Relaxed structures from a DFT study of Ta on Al's site in YAl3N4 (Cm)

They can include metastable forms and reference structures, such as a clean host or a free molecule. Learned potentials proposed many of the starting structures, and made any amorphous part.

A periodic cell (Al53N72TaY18, charge -1, atomic moments summing to 0.7 μB), relaxed in r2SCAN:
144
Lattice="-6.4205 -3.2708 -10.0826 -5.9223 -11.4476 0.0128 -11.8446 6.5415 0.0256" pbc="T T T"
Y -12.409 -11.447 -10.068
Y -12.453 -8.219 -10.05
N -12.142 -6.555 -8.766
N -12.196 -3.277 -8.76
N -12.156 -13.09 -8.736
N -12.17 -9.856 -8.692
N -15.343 -6.468 -8.7
N -18.087 -4.965 -8.746
N -18.099 -1.668 -8.74
N -12.187 0.007 -8.715
N -18.093 1.612 -8.737
N -21.348 -8.186 -8.601
N -18.101 -8.234 -8.649
N -9.501 -8.188 -8.603
N -21.338 -4.911 -8.592
N -9.506 -4.9 -8.608
N -15.442 -3.269 -8.645
N -9.518 -1.634 -8.556
N -15.437 -0.009 -8.631
Ta -16.151 -8.398 -8.132
Al -10.46 -9.827 -7.989
Al -22.292 -6.547 -7.961
Al -10.458 -6.548 -8.003
Al -16.38 -4.911 -8.002
Al -10.498 -3.28 -8.003
Al -16.394 -1.645 -8
Al -16.387 1.624 -7.99
Al -10.573 -0.106 -7.818
N -15.366 -10.073 -7.553
Al -19.6 -8.194 -7.565
Al -13.599 -6.529 -7.632
Al -19.575 -4.927 -7.627
Al -7.727 -4.92 -7.647
Al -13.688 -3.279 -7.649
Al -19.577 -1.653 -7.624
Al -7.69 -1.655 -7.606
Al -13.684 -0.007 -7.61
Al -13.482 -9.902 -7.391
N -7.619 -6.561 -6.675
N -13.543 -4.906 -6.668
N -19.44 -3.293 -6.65
N -7.574 -3.302 -6.671
N -13.467 -8.136 -6.632
N -19.477 -6.532 -6.625
N -13.611 -1.673 -6.644
N -13.609 1.613 -6.608
N -13.367 -11.586 -6.508
N -11.037 -9.814 -6.107
N -11.025 -6.518 -6.131
N -16.946 -4.915 -6.118
N -11.079 -3.268 -6.135
N -5.021 -1.678 -6.123
N -16.976 -1.642 -6.132
N -16.97 1.615 -6.13
N -17.104 -8.188 -5.991
N -11.226 -0.084 -6
Al -11.903 -8.149 -5.585
Al -17.873 -6.539 -5.579
Al -11.937 -4.896 -5.633
Al -17.842 -3.28 -5.611
Al -5.977 -3.27 -5.638
Al -12.024 -1.687 -5.55
Al -17.86 -0.007 -5.621
Al -11.836 -11.505 -5.514
Al -12.009 1.62 -5.542
Y -9.17 0.087 -5.177
Y -9.088 -9.806 -5.062
Y -15.085 -8.16 -5.115
Y -9.103 -6.503 -5.052
Y -9.118 -3.17 -5.117
Y -20.902 -6.531 -4.959
Y -15.01 -4.89 -5.022
Y -15.08 -1.609 -5.01
Y -15.087 1.658 -4.99
N -8.995 -4.802 -3.789
N -9.011 -1.534 -3.757
N -8.997 -11.404 -3.665
N -8.983 -8.169 -3.733
N -14.916 -6.546 -3.7
N -14.944 -3.247 -3.667
N -9.003 1.661 -3.744
N -12.249 -8.177 -3.602
N -6.331 -6.509 -3.618
N -12.302 -4.862 -3.634
N -18.171 -3.244 -3.552
N -6.295 -3.21 -3.633
N -14.947 0.02 -3.647
N -14.92 3.279 -3.627
N -18.201 -6.501 -3.517
N -12.304 -1.633 -3.542
N -6.274 0.027 -3.546
N -12.284 1.642 -3.511
Al -7.267 -4.819 -3.06
Al -7.3 -8.136 -2.96
Al -13.2 -6.535 -2.958
Al -7.306 -1.571 -3.007
Al -7.3 1.653 -2.994
Al -7.296 -11.405 -2.921
Al -13.241 -3.246 -2.927
Al -13.242 0.016 -2.91
Al -13.217 3.284 -2.899
Al -10.493 -8.159 -2.657
Al -10.524 -4.825 -2.719
Al -16.398 -6.525 -2.588
Al -4.582 -6.515 -2.567
Al -16.416 -3.254 -2.557
Al -4.565 -3.239 -2.563
Al -10.49 -1.579 -2.636
Al -4.545 0.041 -2.562
Al -10.476 1.661 -2.612
N -10.431 -6.477 -1.841
N -10.388 -3.219 -1.665
N -10.362 -9.748 -1.581
N -16.264 -4.897 -1.582
N -4.478 -4.883 -1.559
N -16.307 -1.619 -1.555
N -4.423 -1.598 -1.58
N -10.37 0.037 -1.616
N -10.342 3.295 -1.614
N -7.813 -4.777 -1.27
N -7.866 -1.583 -1.155
N -7.907 -8.071 -1.099
N -13.731 -6.523 -1.079
N -13.77 -3.259 -1.054
N -1.94 0.064 -1.063
N -7.859 1.659 -1.121
N -13.802 0.013 -1.047
N -13.785 3.292 -1.033
Al -8.845 -6.323 -0.768
Al -8.742 -3.227 -0.683
Al -8.758 -9.732 -0.552
Al -14.644 -4.91 -0.553
Al -2.844 -4.891 -0.55
Al -8.751 0.028 -0.612
Al -8.725 3.298 -0.592
Al -14.678 -1.63 -0.534
Al -2.816 -1.603 -0.55
Y -11.733 -6.552 -0.027
Y -17.757 -4.914 0.033
Y -11.824 -3.341 0.006
Y -5.966 -1.649 -0.021
Y -11.851 -0.037 0.003
Y -5.953 1.649 -0.001
Y -11.829 3.248 0.004

A periodic cell (Al53N72TaY18, charge +1, atomic moments summing to 0.7 μB), relaxed in r2SCAN:
144
Lattice="-6.4205 -3.2708 -10.0826 -5.9223 -11.4476 0.0128 -11.8446 6.5415 0.0256" pbc="T T T"
Y -12.339 -14.705 -10.061
Y -12.409 -11.444 -10.067
Y -12.395 -8.18 -10.052
Y -12.341 -4.923 -10.06
Y -18.282 -3.3 -10.052
Y -18.193 -9.821 -10.031
Y -18.261 -6.594 -10.034
Y -18.247 -0.02 -10.045
N -15.757 -9.9 -8.907
N -12.044 -9.818 -8.757
N -12.175 -13.062 -8.711
N -12.13 -6.553 -8.71
N -18.081 -4.95 -8.707
N -12.185 -3.286 -8.716
N -18.099 -1.67 -8.712
N -12.278 -0.051 -8.742
N -18.112 1.637 -8.717
N -21.375 -8.181 -8.571
N -18.142 -8.203 -8.594
N -9.459 -8.167 -8.598
N -15.333 -6.488 -8.602
N -21.307 -4.926 -8.575
N -9.504 -4.899 -8.6
N -15.43 -3.271 -8.596
N -9.517 -1.633 -8.602
N -15.471 -0.006 -8.598
Al -10.338 -9.815 -8.072
Ta -16.244 -8.247 -7.995
Al -10.433 -6.537 -7.971
Al -16.39 -4.871 -7.958
Al -10.48 -3.274 -7.98
Al -16.406 -1.645 -7.968
Al -10.565 -0.058 -8.029
Al -16.417 1.627 -7.963
Al -22.315 -6.541 -7.944
Al -13.564 -6.5 -7.57
Al -19.565 -4.929 -7.59
Al -7.74 -4.902 -7.628
Al -13.667 -3.265 -7.605
Al -19.56 -1.638 -7.589
Al -7.736 -1.635 -7.619
Al -13.727 -0.014 -7.61
Al -19.664 -8.196 -7.544
Al -12.92 -9.822 -7.191
N -7.618 -6.541 -6.652
N -13.463 -11.488 -6.563
N -13.495 -8.137 -6.594
N -19.485 -6.544 -6.598
N -13.528 -4.887 -6.604
N -19.488 -3.286 -6.603
N -7.612 -3.267 -6.641
N -13.577 -1.643 -6.616
N -13.594 1.612 -6.597
N -11.209 -9.809 -6.156
N -11.02 -6.504 -6.086
N -16.969 -4.91 -6.093
N -11.047 -3.243 -6.111
N -5.083 -1.67 -6.097
N -16.988 -1.647 -6.1
N -11.091 0.012 -6.15
N -16.982 1.622 -6.098
N -17.047 -8.166 -6.032
Al -11.922 -4.865 -5.577
Al -17.87 -3.278 -5.569
Al -6.008 -3.291 -5.606
Al -11.962 -1.628 -5.602
Al -17.861 -0.009 -5.591
Al -11.99 1.62 -5.563
Al -11.916 -11.572 -5.469
Al -11.919 -8.062 -5.482
Al -17.891 -6.52 -5.548
Y -9.214 -9.835 -5.085
Y -9.156 0.007 -5.087
Y -15.054 -8.189 -5.012
Y -9.078 -6.527 -5.017
Y -15.035 -4.911 -4.996
Y -9.116 -3.248 -5.037
Y -15.067 -1.642 -5
Y -15.08 1.623 -4.977
Y -15.013 4.884 -4.967
N -8.999 -11.419 -3.688
N -9.009 -8.222 -3.735
N -14.911 -6.556 -3.656
N -8.99 -4.877 -3.687
N -8.997 -1.601 -3.693
N -8.996 1.613 -3.699
N -6.34 -6.55 -3.578
N -12.264 -4.887 -3.572
N -14.919 -3.273 -3.649
N -6.318 -3.27 -3.567
N -12.254 -1.627 -3.563
N -14.935 -0.017 -3.639
N -14.91 3.249 -3.625
N -12.259 -8.179 -3.549
N -18.185 -6.533 -3.529
N -18.158 -3.278 -3.545
N -6.3 -0.016 -3.533
N -12.249 1.621 -3.539
Al -7.297 -8.206 -2.977
Al -7.282 -4.9 -2.955
Al -13.207 -6.529 -2.9
Al -19.136 -4.889 -2.909
Al -13.213 -3.259 -2.919
Al -7.294 -1.636 -2.941
Al -13.223 -0.006 -2.915
Al -7.3 1.621 -2.944
Al -13.201 3.259 -2.903
Al -10.486 -8.197 -2.606
Al -10.505 -4.891 -2.62
Al -4.556 -3.272 -2.558
Al -10.489 -1.622 -2.589
Al -4.533 0 -2.559
Al -10.471 1.626 -2.566
Al -16.401 -6.544 -2.55
Al -16.401 -3.278 -2.545
Al -16.415 -0.011 -2.532
N -10.407 -6.545 -1.702
N -10.364 -9.804 -1.584
N -16.266 -4.915 -1.562
N -4.456 -4.908 -1.566
N -10.376 -3.263 -1.601
N -4.417 -1.631 -1.581
N -10.364 -0.005 -1.579
N -10.345 3.267 -1.591
N -16.299 -1.651 -1.54
N -7.881 -8.182 -1.133
N -7.878 -4.913 -1.102
N -7.847 -1.637 -1.086
N -13.791 -0.006 -1.05
N -1.93 0.011 -1.082
N -7.877 1.626 -1.092
N -13.74 -6.539 -1.034
N -13.762 -3.274 -1.047
N -13.762 3.269 -1.041
Al -8.798 -6.56 -0.706
Al -8.752 -9.808 -0.569
Al -2.814 -4.902 -0.568
Al -8.741 -3.263 -0.633
Al -2.801 -1.634 -0.557
Al -8.751 -0.008 -0.564
Al -8.731 3.276 -0.554
Al -14.653 -4.917 -0.536
Al -14.667 -1.649 -0.541
Y -5.96 1.596 -0.008

A periodic cell (Al26N36TaY9), relaxed in r2SCAN:
72
Lattice="0 -9.8123 0 9.1326 0 5.0285 -8.6343 -4.9061 5.0669" pbc="T T T"
N 0.146 -8.217 1.307
N 0.17 -4.921 1.332
N 0.142 -1.625 1.307
Al 1.839 -8.199 2.073
Al 1.882 -4.92 2.062
Al 1.837 -1.642 2.072
Al -1.346 -8.208 2.418
Al -1.344 -4.923 2.402
Al -1.347 -1.634 2.418
Al 4.501 -9.829 2.553
N -1.226 -9.827 3.424
N -1.234 -6.574 3.351
N 4.729 -4.922 3.393
N -1.238 -3.272 3.353
N 4.639 -8.153 3.483
N 4.634 -1.691 3.484
N 1.243 -8.178 3.928
N 1.329 -4.918 3.929
N 1.24 -1.661 3.926
N -4.607 -9.826 3.978
N 7.075 -9.828 3.988
N -4.592 -6.548 3.996
N -4.595 -3.295 3.996
Al 0.382 -9.826 4.435
Al 0.364 -6.516 4.377
Al 6.322 -4.921 4.449
Al 0.361 -3.327 4.378
Al -5.472 -11.462 4.518
Al -5.473 -8.192 4.519
Al 6.261 -8.181 4.487
Al -5.481 -4.923 4.538
Al 6.257 -1.66 4.487
Y 3.262 -4.923 5.035
Y -8.619 -11.469 5.059
Y 3.134 -11.48 5.075
Y -2.69 -9.829 5.056
Y 3.139 -8.178 5.073
Y -2.634 -6.472 5.072
Y -2.636 -3.369 5.073
N -2.547 -11.503 6.386
N 3.358 -9.829 6.392
N -2.55 -8.153 6.384
N 3.403 -6.543 6.404
N 3.406 -3.303 6.405
N 0.229 -12.989 6.55
N -5.808 -11.468 6.519
N 0.112 -9.825 6.538
N -5.81 -8.186 6.519
N 6.019 -8.195 6.508
N 0.222 -6.661 6.546
N 6.036 -4.921 6.474
N 6.02 -1.647 6.507
N -5.825 -4.921 6.559
N -2.648 -4.922 6.591
Ta -0.657 -4.917 7.018
Al 5.066 -9.827 7.127
Al 5.103 -6.557 7.145
Al 5.104 -3.286 7.146
Al -0.86 -11.42 7.16
Al -0.863 -8.23 7.159
Al -4.048 -11.475 7.502
Al 1.911 -9.83 7.533
Al -4.05 -8.181 7.502
Al 2 -6.581 7.573
Al 2.002 -3.266 7.574
N 2.055 -11.451 8.521
N 2.054 -8.207 8.518
N 2.05 -4.925 8.507
N -1.433 -11.466 9.012
N -1.434 -8.185 9.013
Y 0.443 -4.919 10.03
Y 0.511 -8.186 10.086

A periodic cell (Al26N36TaY9, charge -1, atomic moments summing to 0.5 μB), relaxed in r2SCAN:
72
Lattice="0 -9.8123 0 9.1326 0 5.0285 -8.6343 -4.9061 5.0669" pbc="T T T"
N 0.137 -8.237 1.281
N 0.15 -4.892 1.28
N 0.119 -1.632 1.261
N 2.807 -9.806 1.553
Al 1.808 -8.19 2.075
Al 1.826 -4.918 2.07
Al 1.802 -1.618 2.061
Al -1.342 -8.22 2.394
Al -1.341 -4.877 2.378
Al -1.356 -1.632 2.393
Al 4.511 -3.287 2.494
Al 4.463 -9.832 2.626
N -1.323 -6.551 3.286
N -1.235 -3.254 3.346
N -1.232 -9.826 3.412
N 4.57 -8.141 3.538
N 4.645 -4.92 3.472
N 4.565 -1.707 3.545
N 1.201 -8.156 3.908
N 1.252 -4.916 3.916
N 1.246 -1.61 3.895
N -4.587 -9.848 4.001
N 6.965 -9.825 4.028
N -4.683 -6.555 3.996
N 7.152 -6.539 3.964
N -4.517 -13.06 4.066
Al 0.277 -6.524 4.332
Al 0.366 -9.804 4.419
Al 0.361 -3.259 4.37
Al -5.475 -11.463 4.535
Al 6.218 -8.179 4.502
Al 6.277 -4.898 4.461
Al 6.204 -1.65 4.514
Al -5.437 -8.284 4.65
Al -5.418 -4.801 4.697
Y 3.078 -11.482 5.146
Y -2.676 -9.873 5.062
Y 3.062 -8.132 5.117
Y -2.649 -6.495 5.105
Y 3.158 -4.91 5.097
Y -2.545 -3.346 5.148
N -0.228 -6.62 6.207
N 0.194 -12.914 6.371
N 3.353 -9.792 6.406
N -2.7 -8.208 6.383
N 3.543 -6.523 6.411
N -5.837 -11.457 6.535
N -2.586 -11.481 6.465
N 0.088 -9.774 6.549
N 6.04 -8.206 6.518
N 6.053 -4.873 6.479
N 3.36 -3.308 6.481
N 5.985 -1.647 6.529
N -5.845 -8.191 6.566
N -2.748 -4.944 6.598
Ta -0.729 -4.91 7.029
Al 5.063 -9.816 7.135
Al -0.972 -8.182 7.108
Al 5.257 -6.542 7.112
Al -0.863 -11.413 7.165
Al 5.078 -3.275 7.195
Al 1.869 -13.089 7.611
Al -4.098 -11.463 7.551
Al 1.913 -9.794 7.558
Al 2.716 -6.528 7.997
N 2.055 -11.415 8.526
N 2.147 -8.2 8.572
N 2.207 -4.886 8.623
N -1.498 -8.162 8.983
Y 0.404 -4.921 9.929
Y 0.482 -8.167 10.007
Y 0.479 -11.479 10.064

A periodic cell (Al26N36TaY9, charge +2), relaxed in HSE06:
72
Lattice="0 -9.8123 0 9.1326 0 5.0285 -8.6343 -4.9061 5.0669" pbc="T T T"
Y -0.013 -6.537 0.015
Y 0.024 -9.818 0.076
N 0.131 -4.883 1.328
N 0.142 -1.672 1.346
N 0.145 -8.163 1.359
Al 1.832 -8.145 2.119
Al 1.819 -4.915 2.099
Al 1.835 -1.66 2.11
Al -1.347 -8.201 2.446
Al -1.346 -4.884 2.433
Al -1.349 -1.643 2.445
Al 4.504 -9.797 2.511
N -1.217 -9.827 3.425
N -1.34 -6.546 3.386
N 4.691 -1.625 3.44
N 4.675 -8.184 3.48
N 4.663 -4.913 3.478
N -1.247 -3.262 3.45
N -4.649 -13.067 3.987
N -4.605 -9.846 3.998
N 1.242 -8.16 3.964
N -4.769 -6.528 3.971
N 7.186 -6.548 3.963
N 1.214 -4.925 3.952
N 1.284 -1.634 3.967
Al 0.292 -6.556 4.378
Al 0.386 -3.26 4.397
Al -5.535 -11.436 4.52
Al 0.383 -9.812 4.459
Al 6.276 -8.146 4.505
Al 6.287 -4.904 4.468
Al 6.273 -1.692 4.499
Al -5.494 -8.294 4.638
Al -5.522 -4.809 4.618
Y -2.733 -13.044 5.038
Y -2.684 -9.843 5.049
Y 3.203 -11.452 5.066
Y 3.152 -8.164 5.082
Y -2.759 -6.536 5.067
Y 3.138 -4.93 5.061
N -0.267 -6.568 6.287
N -2.584 -11.461 6.425
N 3.346 -9.81 6.399
N -2.682 -8.197 6.364
N 3.51 -6.539 6.38
N 3.36 -3.292 6.388
N -5.833 -11.445 6.547
N 0.072 -9.799 6.533
N 6.055 -8.209 6.492
N -2.602 -4.856 6.45
N 6.06 -4.877 6.493
N 0.097 -3.258 6.506
N 6.01 -1.646 6.496
N -5.834 -8.195 6.585
N -5.838 -4.893 6.567
Al 5.051 -9.821 7.138
Al -0.972 -8.218 7.106
Al 5.219 -6.534 7.073
Ta -0.828 -4.932 7.146
Al 5.063 -3.284 7.125
Al -0.892 -11.399 7.174
Al -4.07 -11.444 7.541
Al 1.881 -9.806 7.522
Al -4.092 -8.199 7.546
Al 1.967 -3.257 7.564
Al 2.638 -6.561 7.94
N 1.99 -11.442 8.508
N 2.01 -4.895 8.547
N 2.087 -8.217 8.566
N -1.463 -8.181 8.978
N -1.426 -4.94 9.034
Y 0.481 -8.176 10.053

A periodic cell (Al26N36TaY9, charge +1, net moment 1 μB), relaxed in HSE06:
72
Lattice="0 -9.8123 0 9.1326 0 5.0285 -8.6343 -4.9061 5.0669" pbc="T T T"
Y -0.011 -6.541 0.016
N 0.139 -8.199 1.32
N 0.139 -4.875 1.315
N 0.127 -1.651 1.318
Al 1.823 -8.17 2.098
Al 1.824 -4.909 2.091
Al 1.818 -1.644 2.097
Al -1.35 -8.206 2.422
Al -1.342 -4.873 2.418
Al -1.349 -1.634 2.441
Al 4.494 -9.828 2.546
N -1.333 -6.542 3.337
N -1.226 -9.817 3.429
N -1.24 -3.255 3.44
N 4.624 -8.177 3.492
N 4.659 -4.928 3.475
N 4.642 -1.667 3.486
N 1.233 -8.163 3.937
N 1.233 -4.919 3.946
N -4.604 -13.057 4.018
N -4.602 -9.835 4.004
N 7.107 -9.802 3.965
N -4.749 -6.523 3.98
N 7.186 -6.542 3.971
N 1.265 -1.628 3.952
Al 0.288 -6.551 4.34
Al 0.375 -9.804 4.448
Al 0.383 -3.261 4.41
Al -5.515 -11.437 4.531
Al 6.249 -8.16 4.489
Al 6.289 -4.898 4.461
Al 6.256 -1.653 4.492
Al -5.479 -8.282 4.645
Al -5.498 -4.798 4.647
Y 9.091 -0.018 5.014
Y 3.164 -11.445 5.092
Y -2.687 -9.889 5.058
Y 3.123 -8.14 5.093
Y -2.723 -6.561 5.069
Y 3.152 -4.91 5.073
Y -2.681 -3.317 5.093
N -0.274 -6.614 6.208
N -2.574 -11.505 6.442
N 3.347 -9.789 6.403
N -2.696 -8.236 6.366
N 3.516 -6.519 6.39
N 3.382 -3.278 6.411
N -5.838 -11.447 6.541
N 0.081 -9.798 6.538
N 6.044 -8.199 6.501
N -2.674 -4.949 6.501
N 6.063 -4.862 6.489
N 0.181 -3.218 6.533
N 6.013 -1.63 6.512
N -5.839 -8.189 6.584
N -5.843 -4.899 6.585
Al 5.055 -9.806 7.14
Al -0.977 -8.219 7.096
Al 5.231 -6.525 7.08
Ta -0.771 -4.961 7.074
Al 5.082 -3.262 7.146
Al -0.872 -11.415 7.182
Al -4.078 -11.462 7.544
Al 1.893 -9.794 7.538
Al -4.099 -8.205 7.554
Al 1.969 -3.241 7.57
Al 2.661 -6.537 7.959
N 2.012 -11.425 8.524
N 2.1 -8.199 8.57
N 2.058 -4.871 8.564
N -1.472 -8.163 8.973
Y 0.476 -8.166 10.038

A periodic cell (Al26N36TaY9), relaxed in HSE06:
72
Lattice="0 -9.8123 0 9.1326 0 5.0285 -8.6343 -4.9061 5.0669" pbc="T T T"
Y -0.004 -6.547 0.013
N 0.134 -8.234 1.277
N 0.151 -4.873 1.301
N 0.117 -1.62 1.273
N 2.786 -9.812 1.552
Al 1.807 -8.192 2.084
Al 1.834 -4.911 2.082
Al 1.794 -1.635 2.087
Al -1.347 -8.215 2.398
Al -1.342 -4.87 2.395
Al -1.353 -1.62 2.411
Al 4.463 -9.835 2.604
N -1.324 -6.549 3.289
N -1.238 -9.815 3.423
N -1.253 -3.24 3.378
N 4.578 -8.152 3.526
N 4.663 -4.929 3.462
N 4.585 -1.699 3.529
N 1.211 -8.168 3.917
N 1.258 -4.925 3.934
N 1.224 -1.647 3.94
N -4.569 -13.058 4.037
N -4.59 -9.836 4.006
N 7.022 -9.795 3.954
N -4.713 -6.533 3.992
N 7.183 -6.541 3.98
Al 0.277 -6.538 4.326
Al 0.361 -9.809 4.434
Al 0.339 -3.305 4.405
Al -5.488 -11.444 4.542
Al 6.223 -8.17 4.49
Al 6.29 -4.895 4.455
Al 6.225 -1.634 4.485
Al -5.455 -8.276 4.648
Al -5.453 -4.803 4.691
Y 3.103 -11.454 5.117
Y -2.681 -9.899 5.066
Y 3.078 -8.123 5.114
Y -2.674 -6.523 5.08
Y 3.174 -4.903 5.076
Y -2.624 -3.369 5.114
N -0.243 -6.634 6.197
N -2.561 -11.524 6.448
N 3.345 -9.784 6.403
N -2.7 -8.226 6.362
N 3.526 -6.506 6.401
N 3.399 -3.282 6.43
N -5.838 -11.455 6.536
N 6.035 -8.201 6.506
N 6.061 -4.862 6.476
N 6.007 -1.622 6.512
N 0.242 -12.999 6.584
N 0.084 -9.794 6.55
N -5.845 -8.187 6.577
N -2.755 -4.968 6.563
Ta -0.754 -4.933 6.964
Al 5.058 -9.806 7.135
Al -0.977 -8.203 7.098
Al 5.245 -6.528 7.093
Al -0.86 -11.419 7.195
Al 5.101 -3.256 7.164
Al -4.08 -11.472 7.544
Al 2 -13.062 7.609
Al 1.907 -9.789 7.557
Al -4.108 -8.198 7.552
Al 2.689 -6.519 7.983
N 2.039 -11.416 8.541
N 2.121 -8.19 8.577
N 2.137 -4.86 8.613
N -1.481 -8.155 8.974
Y 0.477 -8.162 10.026
Y 0.406 -4.926 9.974

A periodic cell (Al26N36TaY9, charge -1, net moment 1 μB), relaxed in HSE06:
72
Lattice="0 -9.8123 0 9.1326 0 5.0285 -8.6343 -4.9061 5.0669" pbc="T T T"
N 0.128 -4.782 1.203
N 0.13 -1.591 1.244
N 0.139 -8.178 1.252
Al 1.822 -8.136 2.034
Al 1.849 -4.803 1.955
Al 1.832 -1.579 2.014
Al -1.373 -8.155 2.329
Al -1.378 -4.822 2.3
Al -1.343 -1.588 2.383
N -1.295 -6.483 3.168
N -1.236 -9.754 3.382
N 4.625 -8.147 3.427
N 4.626 -4.933 3.428
N -1.253 -3.214 3.371
N 4.634 -1.636 3.447
N 1.311 -4.762 3.757
N 1.238 -11.353 3.875
N 1.227 -8.056 3.905
N -4.551 -9.831 3.973
N 7.041 -9.804 4.008
N -4.6 -6.508 3.986
N 7.023 -3.342 4.032
N -4.591 -3.245 3.965
Al 0.278 -6.317 4.239
Al 0.38 -3.213 4.35
Al 0.37 -9.716 4.389
Al -5.491 -11.433 4.475
Al 6.243 -8.173 4.46
Al -5.476 -4.866 4.523
Al 6.221 -4.948 4.495
Al 6.231 -1.637 4.498
Al -5.415 -8.192 4.552
Y 3.126 -11.45 5.017
Y 3.133 -8.154 5.039
Y -2.591 -6.539 4.987
Y 3.108 -4.928 5.038
Y -2.676 -3.311 5.042
Y -2.65 -9.817 5.055
N 3.343 -9.816 6.349
N 3.368 -3.273 6.342
N -2.58 -11.48 6.384
N -2.576 -8.156 6.39
N 3.351 -6.554 6.404
N -2.584 -4.948 6.448
N 0.173 -3.187 6.435
N -5.846 -11.408 6.46
N 5.967 -8.169 6.476
N -5.77 -8.12 6.505
N -5.807 -4.862 6.525
N 5.963 -4.892 6.479
N 5.996 -1.621 6.507
N 0.077 -9.79 6.553
Ta -0.649 -5.098 6.994
Al -0.872 -11.442 7.144
Al 5.05 -9.803 7.111
Al 5.069 -6.529 7.135
Al 5.055 -3.254 7.107
Al -0.959 -8.254 7.288
Al -4.095 -11.443 7.482
Al 1.919 -9.811 7.52
Al -4.058 -8.168 7.526
Al -4.077 -4.901 7.546
Al 1.947 -3.251 7.503
N 0.164 -6.756 7.553
Al 2.057 -6.597 7.711
N 2.029 -11.449 8.475
N 2.089 -4.855 8.506
N 2.184 -8.278 8.58
N -1.457 -11.462 9.014
Y 0.451 -8.073 9.905
Y 0.428 -4.876 9.956
Y 0.501 -11.402 10.062

A periodic cell (Al26N36TaY9, charge -2, net moment 2 μB), relaxed in HSE06:
72
Lattice="0 -9.8123 0 9.1326 0 5.0285 -8.6343 -4.9061 5.0669" pbc="T T T"
N 0.133 -8.208 1.222
N 0.132 -4.799 1.188
N 0.131 -1.599 1.216
Al 1.809 -8.155 2.022
Al 1.841 -4.81 1.953
Al 1.82 -1.586 2.006
Al -1.366 -8.16 2.316
Al -1.363 -4.828 2.298
Al -1.336 -1.583 2.362
Al 4.534 -0.005 2.496
N -1.285 -6.493 3.156
N -1.247 -3.201 3.328
N -1.234 -9.755 3.373
N 4.609 -8.144 3.436
N 4.606 -4.947 3.438
N 4.609 -1.648 3.469
N 1.304 -4.769 3.752
N 1.225 -11.359 3.862
N 1.231 -8.07 3.884
N -4.536 -9.829 3.975
N 7.016 -9.79 4.003
N -4.599 -6.51 3.99
N 6.989 -3.345 4.027
N -4.552 -3.24 3.976
Al 0.263 -6.321 4.276
Al 0.373 -9.717 4.374
Al 0.357 -3.234 4.361
Al -5.468 -11.437 4.479
Al 6.238 -8.171 4.454
Al 6.211 -4.952 4.495
Al -5.449 -4.854 4.539
Al 6.226 -1.629 4.488
Al -5.405 -8.191 4.562
Y 3.101 -11.451 5.027
Y 3.12 -8.145 5.043
Y -2.58 -6.528 4.987
Y -2.636 -9.825 5.059
Y 3.089 -4.928 5.053
Y -2.616 -3.339 5.054
N 3.348 -9.81 6.347
N 3.384 -3.269 6.349
N 0.208 -12.953 6.437
N -2.577 -11.485 6.393
N -2.598 -8.163 6.392
N 3.348 -6.552 6.418
N -5.848 -11.416 6.455
N 5.965 -8.164 6.478
N -5.773 -8.126 6.512
N -2.642 -4.964 6.469
N -5.813 -4.869 6.532
N 5.967 -4.896 6.481
N 5.999 -1.613 6.502
N 0.082 -9.762 6.554
Ta -0.657 -5.116 6.889
Al -0.863 -11.429 7.143
Al 5.057 -9.801 7.108
Al 5.069 -6.528 7.141
Al 5.074 -3.25 7.114
Al -0.958 -8.189 7.278
Al -4.102 -11.451 7.48
Al 1.929 -9.799 7.526
Al -4.064 -8.176 7.538
Al 1.952 -3.238 7.502
N 0.165 -6.723 7.72
Al 2.052 -6.58 7.736
N 2.054 -11.437 8.477
N 2.128 -4.824 8.516
N 2.203 -8.279 8.586
N -1.456 -11.456 9.014
Y 0.433 -8.081 9.872
Y 0.412 -4.909 9.893
Y 0.51 -11.417 10.052

A periodic cell (Al26N36TaY9, charge -4), relaxed in HSE06:
72
Lattice="0 -9.8123 0 9.1326 0 5.0285 -8.6343 -4.9061 5.0669" pbc="T T T"
N 0.106 -8.201 1.214
N 0.137 -5.008 1.154
N 0.153 -1.571 1.228
Al 1.797 -8.203 2.018
Al 1.818 -4.975 1.963
Al 1.815 -1.605 2.053
Al -1.347 -8.208 2.38
Al -1.285 -4.984 2.361
Al -1.295 -1.608 2.384
Al 4.469 -6.446 2.501
Al 4.514 -3.207 2.492
Al 4.541 -9.754 2.556
N -1.268 -3.295 3.215
N -1.227 -9.825 3.42
N -1.216 -6.611 3.363
N 4.585 -8.074 3.499
N 4.552 -4.799 3.521
N 4.542 -1.607 3.543
N 1.268 -5.039 3.725
N 1.249 -8.241 3.875
N 1.19 -1.672 3.865
N -4.607 -9.782 3.971
N 6.975 -6.406 4.042
N 7.149 -3.211 3.988
N 6.985 -9.776 4.08
N -4.483 -6.56 4.058
N -4.547 -3.285 4.064
Al 0.364 -9.865 4.431
Al 0.385 -6.581 4.375
Al 0.328 -3.435 4.383
Al -5.422 -11.448 4.547
Al -5.478 -8.146 4.505
Al 6.225 -8.125 4.482
Al 6.183 -4.818 4.55
Al 6.207 -1.582 4.521
Al -5.39 -4.934 4.614
Y -2.7 -9.638 5.049
Y -2.523 -12.979 5.121
Y 3.109 -8.179 5.071
Y -2.497 -6.346 5.172
Y 3.014 -4.858 5.158
Y 3.008 -1.781 5.158
N 1.181 -3.688 6.098
N -2.792 -11.231 6.389
N 3.344 -9.855 6.354
N 0.203 -6.676 6.43
N 3.401 -6.551 6.412
N -5.844 -11.472 6.502
N -5.855 -8.173 6.485
N 5.984 -8.175 6.545
N -2.606 -8.047 6.471
N 6.09 -4.944 6.548
N -2.671 -4.75 6.522
N 3.709 -3.298 6.465
N 6.081 -11.399 6.55
N 0.073 -9.816 6.564
N -5.815 -4.905 6.579
Ta -0.451 -4.37 6.895
Al 5.059 -9.824 7.118
Al -1.11 -11.497 7.232
Al -0.871 -8.15 7.165
Al 5.105 -6.533 7.18
Al 5.313 -3.279 7.235
Al 1.902 -9.838 7.524
Al 1.912 -6.56 7.51
Al 2.254 -3.35 7.626
N 2.166 -11.45 8.495
N 2.034 -8.193 8.499
N 2.191 -5.008 8.585
Y 0.423 -11.542 9.839
Y 0.397 -4.889 9.875
Y 0.482 -8.175 10.073
